Relaxed crystal structures

MgZn2O3 (Imm2), relaxed in r2SCANh:
{"group": "Imm2", "cell": {"a": 3.222, "b": 9.645, "c": 4.528}, "sites": [["Mg", "2a", 0, 0, 0], ["Zn", "4d", 0, 0.3333, 0.9964], ["O", "2b", 0, 0.5, 0.7445], ["O", "4d", 0, 0.1655, 0.7484]]}

PbMg11Zn24O36 (Fmm2), relaxed in r2SCANh:
{"group": "Fmm2", "cell": {"a": 19.402, "b": 19.453, "c": 9.096}, "sites": [["Pb", "4a", 0, 0, 0], ["Mg", "4a", 0, 0, 0.4979], ["Mg", "8b", 0.25, 0.25, 0.2481], ["Mg", "8c", 0, 0.1659, 0.4995], ["Mg", "8c", 0, 0.1711, 0.9972], ["Mg", "16e", 0.25, 0.0834, 0.2481], ["Zn", "8d", 0.1661, 0, 0.4983], ["Zn", "8d", 0.1711, 0, 0.9993], ["Zn", "16e", 0.0834, 0.2498, 0.2497], ["Zn", "16e", 0.0854, 0.086, 0.2575], ["Zn", "16e", 0.0859, 0.0853, 0.7421], ["Zn", "16e", 0.1659, 0.1659, 0.9997], ["Zn", "16e", 0.1688, 0.1689, 0.5], ["O", "8c", 0, 0.0832, 0.3763], ["O", "8c", 0, 0.0967, 0.8535], ["O", "8c", 0, 0.2469, 0.3737], ["O", "8d", 0.0826, 0, 0.6231], ["O", "8d", 0.0974, 0, 0.1468], ["O", "8d", 0.2472, 0, 0.6274], ["O", "16e", 0.0823, 0.1662, 0.1237], ["O", "16e", 0.0844, 0.1689, 0.6193], ["O", "16e", 0.1669, 0.0829, 0.8733], ["O", "16e", 0.1673, 0.2486, 0.8729], ["O", "16e", 0.1693, 0.085, 0.379], ["O", "16e", 0.2486, 0.1669, 0.1266]]}

Mg11Zn24GeO36 (Fmm2), relaxed in r2SCANh:
{"group": "Fmm2", "cell": {"a": 19.342, "b": 19.383, "c": 9.086}, "sites": [["Mg", "4a", 0, 0, 0], ["Mg", "8b", 0.25, 0.25, 0.2482], ["Mg", "8c", 0, 0.1671, 0.9978], ["Mg", "8c", 0, 0.1675, 0.496], ["Mg", "16e", 0.2492, 0.0837, 0.2498], ["Zn", "8d", 0.167, 0, 0.9983], ["Zn", "8d", 0.1686, 0, 0.5013], ["Zn", "16e", 0.0831, 0.0858, 0.2448], ["Zn", "16e", 0.0837, 0.2496, 0.746], ["Zn", "16e", 0.0863, 0.0827, 0.7505], ["Zn", "16e", 0.1672, 0.1672, 0.4968], ["Zn", "16e", 0.1667, 0.1666, 0.9965], ["Ge", "4a", 0, 0, 0.4978], ["O", "8c", 0, 0.0775, 0.6119], ["O", "8c", 0, 0.0838, 0.1208], ["O", "8c", 0, 0.2493, 0.6205], ["O", "8d", 0.0771, 0, 0.382], ["O", "8d", 0.0826, 0, 0.8742], ["O", "8d", 0.2495, 0, 0.3712], ["O", "16e", 0.0824, 0.1662, 0.8716], ["O", "16e", 0.0828, 0.1672, 0.3735], ["O", "16e", 0.1667, 0.0833, 0.1241], ["O", "16e", 0.1672, 0.2496, 0.1227], ["O", "16e", 0.1679, 0.0838, 0.6234], ["O", "16e", 0.2498, 0.1669, 0.871]]}

SrMg12Zn23O36 (Cm), relaxed in r2SCANh:
{"group": "Cm", "cell": {"a": 9.11, "b": 19.429, "c": 10.708, "beta": 115.15}, "sites": [["Sr", "2a", 0, 0, 0], ["Mg", "2a", 0.1739, 0, 0.3421], ["Mg", "2a", 0.6644, 0, 0.329], ["Mg", "4b", 0.1522, 0.4134, 0.8256], ["Mg", "4b", 0.1629, 0.1656, 0.3269], ["Mg", "4b", 0.1627, 0.2495, 0.8295], ["Mg", "4b", 0.1669, 0.331, 0.3345], ["Mg", "4b", 0.1705, 0.0848, 0.823], ["Zn", "2a", 0.3334, 0, 0.6655], ["Zn", "2a", 0.5001, 0, 0.9977], ["Zn", "2a", 0.8333, 0, 0.6568], ["Zn", "4b", 0.0022, 0.4167, 0.4978], ["Zn", "4b", 0.3263, 0.4134, 0.1661], ["Zn", "4b", 0.3293, 0.1696, 0.657], ["Zn", "4b", 0.3316, 0.2492, 0.1628], ["Zn", "4b", 0.3341, 0.3346, 0.6654], ["Zn", "4b", 0.344, 0.0849, 0.1694], ["Zn", "4b", 0.4961, 0.3292, 0.9953], ["Zn", "4b", 0.4991, 0.2499, 0.4959], ["Zn", "4b", 0.499, 0.4166, 0.4945], ["Zn", "4b", 0.4996, 0.1661, 0.9969], ["O", "2a", 0.0516, 0, 0.8058], ["O", "2a", 0.2442, 0, 0.1941], ["O", "2a", 0.3815, 0, 0.504], ["O", "2a", 0.5427, 0, 0.8317], ["O", "2a", 0.708, 0, 0.1639], ["O", "2a", 0.8733, 0, 0.4902], ["O", "4b", 0.0324, 0.3304, 0.8259], ["O", "4b", 0.041, 0.0823, 0.3271], ["O", "4b", 0.0408, 0.2484, 0.3296], ["O", "4b", 0.0432, 0.1653, 0.8308], ["O", "4b", 0.0512, 0.415, 0.3353], ["O", "4b", 0.203, 0.3305, 0.1673], ["O", "4b", 0.2055, 0.2519, 0.6636], ["O", "4b", 0.206, 0.1654, 0.1617], ["O", "4b", 0.2089, 0.4175, 0.6671], ["O", "4b", 0.2105, 0.085, 0.6576], ["O", "4b", 0.3496, 0.4029, 0.9942], ["O", "4b", 0.3697, 0.247, 0.9951], ["O", "4b", 0.3723, 0.1665, 0.4914], ["O", "4b", 0.3727, 0.0828, 0.9957], ["O", "4b", 0.3757, 0.3332, 0.4984]]}

Mg12HgZn23O36 (Cm), relaxed in r2SCANh:
{"group": "Cm", "cell": {"a": 9.089, "b": 19.409, "c": 10.691, "beta": 115.15}, "sites": [["Mg", "2a", 0, 0, 0], ["Mg", "2a", 0.4975, 0, 0.9938], ["Mg", "4b", 0, 0.25, 0.4992], ["Mg", "4b", 0.0007, 0.3339, 0.0002], ["Mg", "4b", 0.0063, 0.0847, 0.5017], ["Mg", "4b", 0.4967, 0.0845, 0.5021], ["Mg", "4b", 0.4986, 0.332, 0.9961], ["Hg", "2a", 0.6679, 0, 0.3325], ["Zn", "2a", 0.1686, 0, 0.3323], ["Zn", "2a", 0.3336, 0, 0.6649], ["Zn", "2a", 0.8378, 0, 0.672], ["Zn", "4b", 0.1686, 0.0834, 0.8325], ["Zn", "4b", 0.1694, 0.1663, 0.3322], ["Zn", "4b", 0.1686, 0.25, 0.8324], ["Zn", "4b", 0.1694, 0.3302, 0.3325], ["Zn", "4b", 0.1687, 0.4167, 0.8325], ["Zn", "4b", 0.3282, 0.0847, 0.162], ["Zn", "4b", 0.3353, 0.25, 0.1655], ["Zn", "4b", 0.3347, 0.334, 0.6645], ["Zn", "4b", 0.3366, 0.1682, 0.6686], ["Zn", "4b", 0.3392, 0.4148, 0.1633], ["O", "2a", 0.0467, 0, 0.8374], ["O", "2a", 0.2087, 0, 0.165], ["O", "2a", 0.377, 0, 0.4987], ["O", "2a", 0.5424, 0, 0.8298], ["O", "2a", 0.7148, 0, 0.1451], ["O", "2a", 0.9029, 0, 0.5192], ["O", "4b", 0.0275, 0.4064, 0.3332], ["O", "4b", 0.0417, 0.2481, 0.3334], ["O", "4b", 0.0428, 0.1668, 0.8316], ["O", "4b", 0.0436, 0.0831, 0.3335], ["O", "4b", 0.0447, 0.3333, 0.8353], ["O", "4b", 0.2043, 0.1682, 0.1624], ["O", "4b", 0.2083, 0.251, 0.6648], ["O", "4b", 0.2082, 0.4169, 0.6642], ["O", "4b", 0.2094, 0.3335, 0.1651], ["O", "4b", 0.2133, 0.0844, 0.6675], ["O", "4b", 0.3755, 0.1679, 0.5011], ["O", "4b", 0.3772, 0.2491, 0.9987], ["O", "4b", 0.3778, 0.0831, 0.9994], ["O", "4b", 0.3781, 0.3335, 0.4987], ["O", "4b", 0.3796, 0.4157, 0.9961]]}

Mg12CdZn23O36 (Cm), relaxed in r2SCANh:
{"group": "Cm", "cell": {"a": 9.084, "b": 19.393, "c": 10.685, "beta": 115.16}, "sites": [["Mg", "2a", 0, 0, 0], ["Mg", "2a", 0.4979, 0, 0.9943], ["Mg", "4b", 0.0004, 0.3338, 0.0007], ["Mg", "4b", 0.0056, 0.0843, 0.5023], ["Mg", "4b", 0.4964, 0.0846, 0.5018], ["Mg", "4b", 0.4986, 0.3322, 0.9971], ["Mg", "4b", 0.4995, 0.2501, 0.4997], ["Cd", "2a", 0.6674, 0, 0.3321], ["Zn", "2a", 0.1681, 0, 0.3325], ["Zn", "2a", 0.3339, 0, 0.6653], ["Zn", "2a", 0.8375, 0, 0.6704], ["Zn", "4b", 0.1683, 0.25, 0.833], ["Zn", "4b", 0.1683, 0.3309, 0.3332], ["Zn", "4b", 0.1685, 0.0834, 0.8333], ["Zn", "4b", 0.1685, 0.1664, 0.3327], ["Zn", "4b", 0.1686, 0.4166, 0.8326], ["Zn", "4b", 0.3295, 0.0847, 0.1637], ["Zn", "4b", 0.3344, 0.3339, 0.6651], ["Zn", "4b", 0.3348, 0.2502, 0.1661], ["Zn", "4b", 0.3362, 0.168, 0.6689], ["Zn", "4b", 0.3379, 0.4154, 0.1637], ["O", "2a", 0.0457, 0, 0.8367], ["O", "2a", 0.2085, 0, 0.1653], ["O", "2a", 0.3768, 0, 0.4989], ["O", "2a", 0.5426, 0, 0.8304], ["O", "2a", 0.7125, 0, 0.1495], ["O", "2a", 0.8964, 0, 0.5139], ["O", "4b", 0.0308, 0.409, 0.3341], ["O", "4b", 0.0414, 0.2485, 0.3339], ["O", "4b", 0.043, 0.0831, 0.3338], ["O", "4b", 0.0426, 0.1668, 0.8324], ["O", "4b", 0.0442, 0.3333, 0.8356], ["O", "4b", 0.2047, 0.168, 0.1634], ["O", "4b", 0.208, 0.2509, 0.6653], ["O", "4b", 0.2078, 0.4169, 0.6643], ["O", "4b", 0.209, 0.3336, 0.1658], ["O", "4b", 0.2127, 0.0842, 0.6679], ["O", "4b", 0.3751, 0.1679, 0.5013], ["O", "4b", 0.377, 0.2493, 0.9994], ["O", "4b", 0.3777, 0.0831, 0.0001], ["O", "4b", 0.3778, 0.3337, 0.4992], ["O", "4b", 0.3791, 0.4159, 0.9969]]}

Mg11Zn24SnO36 (Fmm2), relaxed in r2SCANh:
{"group": "Fmm2", "cell": {"a": 19.385, "b": 19.424, "c": 9.093}, "sites": [["Mg", "4a", 0, 0, 0], ["Mg", "8b", 0.25, 0.25, 0.2504], ["Mg", "8c", 0, 0.1664, 0.0019], ["Mg", "8c", 0, 0.1697, 0.5012], ["Mg", "16e", 0.2496, 0.0835, 0.7495], ["Zn", "8d", 0.1664, 0, 0.0002], ["Zn", "8d", 0.1704, 0, 0.4996], ["Zn", "16e", 0.0835, 0.2499, 0.2527], ["Zn", "16e", 0.0844, 0.0859, 0.7577], ["Zn", "16e", 0.0859, 0.0843, 0.2464], ["Zn", "16e", 0.1663, 0.1663, 0.5019], ["Zn", "16e", 0.168, 0.1681, 0.0024], ["Sn", "4a", 0, 0, 0.5039], ["O", "8c", 0, 0.0835, 0.8792], ["O", "8c", 0, 0.0907, 0.365], ["O", "8c", 0, 0.2483, 0.8771], ["O", "8d", 0.0828, 0, 0.1247], ["O", "8d", 0.0926, 0, 0.6404], ["O", "8d", 0.2481, 0, 0.1286], ["O", "16e", 0.0827, 0.1669, 0.6262], ["O", "16e", 0.0838, 0.1679, 0.1237], ["O", "16e", 0.1673, 0.2492, 0.3756], ["O", "16e", 0.1676, 0.0834, 0.3751], ["O", "16e", 0.1684, 0.0845, 0.879], ["O", "16e", 0.2491, 0.1669, 0.6283]]}

Mg11Zn24BeO36 (Fmm2), relaxed in r2SCANh:
{"group": "Fmm2", "cell": {"a": 19.188, "b": 19.226, "c": 9.02}, "sites": [["Mg", "4a", 0, 0, 0], ["Mg", "8b", 0.25, 0.25, 0.2498], ["Mg", "8c", 0, 0.1627, 0.4989], ["Mg", "8c", 0, 0.1671, 0.9998], ["Mg", "16e", 0.2497, 0.0831, 0.2503], ["Zn", "8d", 0.1628, 0, 0.4981], ["Zn", "8d", 0.167, 0, 0.9981], ["Zn", "16e", 0.0813, 0.0813, 0.2549], ["Zn", "16e", 0.0815, 0.081, 0.7413], ["Zn", "16e", 0.0831, 0.2497, 0.7478], ["Zn", "16e", 0.1649, 0.1649, 0.998], ["Zn", "16e", 0.1673, 0.1674, 0.4981], ["Be", "4a", 0, 0, 0.5004], ["O", "8c", 0, 0.0727, 0.606], ["O", "8c", 0, 0.0835, 0.1229], ["O", "8c", 0, 0.2477, 0.6196], ["O", "8d", 0.0722, 0, 0.3908], ["O", "8d", 0.0829, 0, 0.8738], ["O", "8d", 0.248, 0, 0.3745], ["O", "16e", 0.0817, 0.1646, 0.8698], ["O", "16e", 0.083, 0.1669, 0.3743], ["O", "16e", 0.1653, 0.0822, 0.1285], ["O", "16e", 0.1675, 0.0835, 0.6235], ["O", "16e", 0.1671, 0.2488, 0.1234], ["O", "16e", 0.2489, 0.1665, 0.8728]]}

CaMg12Zn23O36 (Cm), relaxed in r2SCANh:
{"group": "Cm", "cell": {"a": 9.093, "b": 19.397, "c": 10.691, "beta": 115.16}, "sites": [["Ca", "2a", 0, 0, 0], ["Mg", "2a", 0.1707, 0, 0.3394], ["Mg", "2a", 0.6647, 0, 0.3308], ["Mg", "4b", 0.1562, 0.4144, 0.8283], ["Mg", "4b", 0.1635, 0.166, 0.329], ["Mg", "4b", 0.1633, 0.2496, 0.8307], ["Mg", "4b", 0.166, 0.3318, 0.3339], ["Mg", "4b", 0.1687, 0.0843, 0.8264], ["Zn", "2a", 0.3334, 0, 0.6658], ["Zn", "2a", 0.5, 0, 0.9987], ["Zn", "2a", 0.8335, 0, 0.6608], ["Zn", "4b", 0.0014, 0.4166, 0.4986], ["Zn", "4b", 0.3287, 0.4146, 0.1662], ["Zn", "4b", 0.3306, 0.1686, 0.6602], ["Zn", "4b", 0.3322, 0.2495, 0.1641], ["Zn", "4b", 0.3337, 0.3342, 0.6658], ["Zn", "4b", 0.34, 0.0843, 0.1685], ["Zn", "4b", 0.4973, 0.3307, 0.9968], ["Zn", "4b", 0.4995, 0.1664, 0.998], ["Zn", "4b", 0.4993, 0.2499, 0.4972], ["Zn", "4b", 0.4992, 0.4166, 0.4965], ["O", "2a", 0.0486, 0, 0.8163], ["O", "2a", 0.2303, 0, 0.1845], ["O", "2a", 0.3788, 0, 0.5022], ["O", "2a", 0.5423, 0, 0.8322], ["O", "2a", 0.7079, 0, 0.1654], ["O", "2a", 0.8735, 0, 0.4937], ["O", "4b", 0.0358, 0.3313, 0.8285], ["O", "4b", 0.0414, 0.0827, 0.3295], ["O", "4b", 0.0413, 0.249, 0.3308], ["O", "4b", 0.043, 0.1658, 0.8315], ["O", "4b", 0.0479, 0.4157, 0.3345], ["O", "4b", 0.2046, 0.3315, 0.1673], ["O", "4b", 0.2062, 0.2513, 0.665], ["O", "4b", 0.2066, 0.1659, 0.1638], ["O", "4b", 0.2083, 0.4172, 0.6672], ["O", "4b", 0.2096, 0.0844, 0.661], ["O", "4b", 0.3581, 0.4081, 0.9957], ["O", "4b", 0.3709, 0.2482, 0.9964], ["O", "4b", 0.3731, 0.083, 0.9969], ["O", "4b", 0.3726, 0.1666, 0.4939], ["O", "4b", 0.3747, 0.3332, 0.4985]]}
